Relaxed crystal structures

ZrSiPo (P4/nmm), relaxed in r2SCAN:
{"group": "P4/nmm", "origin": 2, "cell": {"a": 3.728, "c": 10.707}, "sites": [["Zr", "2c", 0.25, 0.25, 0.1974], ["Si", "2a", 0.75, 0.25, 0], ["Po", "2c", 0.25, 0.25, 0.6622]]}
